Relaxed surfaces of Te8Ir3Sb3 (Cmcm)

Miller indices refer to the conventional cell with roughly a = 11.8 Å, b = 15.9 Å, c = 9.2 Å. A slab's termination, or an adsorbate's site, needn't be the most stable one. Unless it was free, the lattice is the bulk crystal's, which may come from another functional.

A (010) slab (6 Ir, 6 Sb and 16 Te atoms), relaxed in RPBE:
28
Lattice="9.2251 0 0 0 11.7605 0 0 0 20.9187" pbc="T T F"
Te 2.306 3.78 7.129
Te 2.306 7.981 7.129
Te 5.452 0 8.78
Te 8.386 0 8.78
Te 5.438 3.883 8.888
Te 8.399 3.883 8.888
Te 5.438 7.878 8.888
Te 8.399 7.878 8.888
Sb 2.306 1.684 9.132
Sb 2.306 5.88 9.13
Sb 2.306 10.076 9.132
Ir 0 1.922 10.459
Ir 4.613 1.922 10.459
Ir 0 5.88 10.459
Ir 4.613 5.88 10.459
Ir 0 9.839 10.459
Ir 4.613 9.839 10.459
Sb 6.919 1.684 11.787
Sb 6.919 5.88 11.789
Sb 6.919 10.076 11.787
Te 0.826 3.883 12.031
Te 3.787 3.883 12.031
Te 0.826 7.878 12.031
Te 3.787 7.878 12.031
Te 0.839 0 12.138
Te 3.774 0 12.138
Te 6.919 3.78 13.789
Te 6.919 7.981 13.789

A (010) slab with CO added as an adsorbate (1 C, 6 Ir, 1 O, 6 Sb and 16 Te atoms), relaxed in RPBE with the first 17 atoms held:
30
Lattice="9.2251 0 0 0 11.7605 0 0 0 20.9187" pbc="T T F"
Te 2.306 3.78 5.879
Te 2.306 7.981 5.879
Te 5.452 0 7.53
Te 8.386 0 7.53
Te 5.438 3.883 7.638
Te 8.399 3.883 7.638
Te 5.438 7.878 7.638
Te 8.399 7.878 7.638
Sb 2.306 1.684 7.882
Sb 2.306 5.88 7.88
Sb 2.306 10.076 7.882
Ir 0 1.922 9.209
Ir 4.613 1.922 9.209
Ir 0 5.88 9.209
Ir 4.613 5.88 9.209
Ir 0 9.839 9.209
Ir 4.613 9.839 9.209
Sb 6.919 1.685 10.534
Sb 6.919 5.879 10.538
Sb 6.919 10.076 10.534
Te 0.827 3.882 10.781
Te 3.786 3.882 10.781
Te 0.827 7.878 10.781
Te 3.786 7.878 10.781
Te 0.843 0 10.886
Te 3.771 0 10.887
Te 6.919 3.782 12.536
Te 6.92 7.977 12.534
O 0.858 4.78 15.896
C 1.463 4.027 16.503

A (010) slab with CO added as an adsorbate (1 C, 6 Ir, 1 O, 6 Sb and 16 Te atoms), relaxed in RPBE with the first 17 atoms held:
30
Lattice="9.2251 0 0 0 11.7605 0 0 0 20.9187" pbc="T T F"
Te 2.306 3.78 5.879
Te 2.306 7.981 5.879
Te 5.452 0 7.53
Te 8.386 0 7.53
Te 5.438 3.883 7.638
Te 8.399 3.883 7.638
Te 5.438 7.878 7.638
Te 8.399 7.878 7.638
Sb 2.306 1.684 7.882
Sb 2.306 5.88 7.88
Sb 2.306 10.076 7.882
Ir 0 1.922 9.209
Ir 4.613 1.922 9.209
Ir 0 5.88 9.209
Ir 4.613 5.88 9.209
Ir 0 9.839 9.209
Ir 4.613 9.839 9.209
Sb 6.919 1.918 10.526
Sb 6.918 5.88 10.53
Sb 6.919 9.842 10.526
Te 0.847 3.89 10.776
Te 3.765 3.89 10.775
Te 0.847 7.871 10.775
Te 3.765 7.871 10.775
Te 0.852 0 10.861
Te 3.76 0 10.861
C 6.918 -0.001 11.914
Te 6.916 3.884 12.592
Te 6.917 7.877 12.592
O 6.915 0 13.101

A (010) slab with CO2H added as an adsorbate (1 C, 1 H, 6 Ir, 2 O, 6 Sb and 16 Te atoms), relaxed in RPBE with the first 17 atoms held:
32
Lattice="9.2251 0 0 0 11.7605 0 0 0 20.9187" pbc="T T F"
Te 2.306 3.78 5.879
Te 2.306 7.981 5.879
Te 5.452 0 7.53
Te 8.386 0 7.53
Te 5.438 3.883 7.638
Te 8.399 3.883 7.638
Te 5.438 7.878 7.638
Te 8.399 7.878 7.638
Sb 2.306 1.684 7.882
Sb 2.306 5.88 7.88
Sb 2.306 10.076 7.882
Ir 0 1.922 9.209
Ir 4.613 1.922 9.209
Ir 0 5.88 9.209
Ir 4.613 5.88 9.209
Ir 0 9.839 9.209
Ir 4.613 9.839 9.209
Sb 6.928 1.592 10.512
Sb 6.915 5.961 10.497
Sb 6.923 10.078 10.516
Te 0.821 3.878 10.75
Te 3.766 3.883 10.754
Te 0.836 7.887 10.777
Te 3.774 7.884 10.781
Te 0.851 11.753 10.889
Te 3.764 11.755 10.886
Te 6.673 3.818 12.645
Te 6.876 7.978 12.553
H 8.494 5.856 13.725
C 8.544 3.935 13.947
O 8.997 5.174 14.224
O 8.99 2.938 14.442

A (010) slab with CO2H added as an adsorbate (1 C, 1 H, 6 Ir, 2 O, 6 Sb and 16 Te atoms), relaxed in RPBE with the first 17 atoms held:
32
Lattice="9.2251 0 0 0 11.7605 0 0 0 20.9187" pbc="T T F"
Te 2.306 3.78 5.879
Te 2.306 7.981 5.879
Te 5.452 0 7.53
Te 8.386 0 7.53
Te 5.438 3.883 7.638
Te 8.399 3.883 7.638
Te 5.438 7.878 7.638
Te 8.399 7.878 7.638
Sb 2.306 1.684 7.882
Sb 2.306 5.88 7.88
Sb 2.306 10.076 7.882
Ir 0 1.922 9.209
Ir 4.613 1.922 9.209
Ir 0 5.88 9.209
Ir 4.613 5.88 9.209
Ir 0 9.839 9.209
Ir 4.613 9.839 9.209
Sb 6.919 9.658 10.36
Sb 6.919 5.885 10.471
Sb 6.919 2.003 10.561
Te 0.862 0.004 10.85
Te 3.751 0.004 10.849
Te 0.857 3.898 10.778
Te 3.755 3.898 10.778
Te 0.858 7.862 10.789
Te 3.755 7.862 10.79
O 6.921 11.053 12.303
C 6.927 0.538 12.357
Te 6.922 7.841 12.54
Te 6.917 4.027 12.574
O 6.942 1.098 13.58
H 6.945 0.369 14.241
